Relaxed structures: Al0.25Ga0.75As/In0.125Ga0.875As0.75Sb0.25 on GaAs(001)

Each layer is strained to the substrate's lattice, and an alloy is one quasirandom cell.

A superlattice of the two layers (Al7As43Ga37In4Sb5), relaxed in r2SCAN:
96
Lattice="7.9917 0 0 0 7.9917 0 0 0 34.8852" pbc="T T T"
Ga 4.018 0.059 0.717
Ga 4.011 3.936 0.732
Ga 7.978 4.01 0.729
Al 7.976 7.97 0.676
As 1.987 0.012 2.1
As 1.998 3.982 2.13
As 6.007 7.984 2.138
As 5.994 4.001 2.16
Al 1.986 1.99 3.544
Al 2.007 6 3.519
Ga 6.006 1.993 3.56
Ga 5.987 5.998 3.568
As 0.006 1.995 4.977
As 3.991 1.995 4.953
As 0.012 5.995 4.952
As 3.985 5.996 4.962
Ga 3.997 0 6.376
Ga 0.001 4.002 6.382
Ga 3.997 3.995 6.373
Ga 0 7.985 6.384
As 2.002 0.001 7.793
As 2.002 3.995 7.795
As 5.991 3.998 7.793
As 5.99 7.989 7.791
Al 2.001 1.996 9.204
Ga 5.99 1.996 9.207
Ga 2.002 5.995 9.206
Ga 5.99 5.995 9.208
As 0.003 1.984 10.609
As 3.993 1.996 10.626
As 0 6.008 10.615
As 3.996 5.996 10.63
Al 0.003 0.004 12.048
Ga 0 3.993 11.996
Ga 3.996 3.996 12.041
Ga 3.995 0.001 12.053
As 1.974 3.998 13.433
As 6.016 3.992 13.425
As 1.995 0 13.481
As 5.997 0.006 13.465
Ga 6.013 5.977 14.847
Al 1.987 2.022 14.867
Ga 6.002 2.017 14.872
Al 1.975 5.972 14.874
As 4.009 5.896 16.218
As 0.001 2.004 16.308
As 3.992 2.097 16.255
As 7.972 5.99 16.317
Ga 7.975 0.01 17.729
Ga 7.967 3.989 17.747
In 4.005 7.973 17.746
Ga 4.024 4.016 17.754
As 1.992 4.063 19.129
As 6.003 3.977 19.229
As 1.89 7.925 19.217
As 6.091 0.026 19.264
Ga 1.896 5.971 20.637
Ga 6.078 6.003 20.617
In 2.011 2.024 20.737
Ga 6.006 1.99 20.714
As 7.969 5.999 22.136
As 7.896 1.991 22.225
Sb 4.001 6.01 22.162
As 4.111 1.975 22.27
Ga 7.902 4.013 23.544
Ga 7.975 7.979 23.623
Ga 4.115 3.931 23.7
Ga 4.009 0.057 23.779
As 1.939 0.019 25.13
As 6.05 0 25.14
Sb 1.946 3.987 25.114
As 6.076 3.996 25.128
Ga 6.101 5.989 26.543
Ga 6.106 2.003 26.559
Ga 1.885 6.082 26.631
Ga 1.871 1.92 26.653
Sb 4.012 2.04 28.089
As 7.957 1.975 28.149
Sb 4.026 5.953 28.061
As 7.951 6.015 28.132
Ga 7.935 0.001 29.6
Ga 7.972 3.992 29.555
Ga 4.013 4.014 29.747
In 4.04 7.974 29.857
As 1.939 4.057 31.031
As 6.052 3.977 31.125
As 1.822 7.918 31.143
As 6.165 0.021 31.286
Ga 1.852 5.957 32.551
Ga 6.127 5.952 32.582
In 1.958 2.023 32.653
Ga 6.051 2.04 32.674
Sb 3.984 5.985 34.032
As 4.089 2.006 34.144
As 0.001 5.961 34.136
As 7.908 2.021 34.232
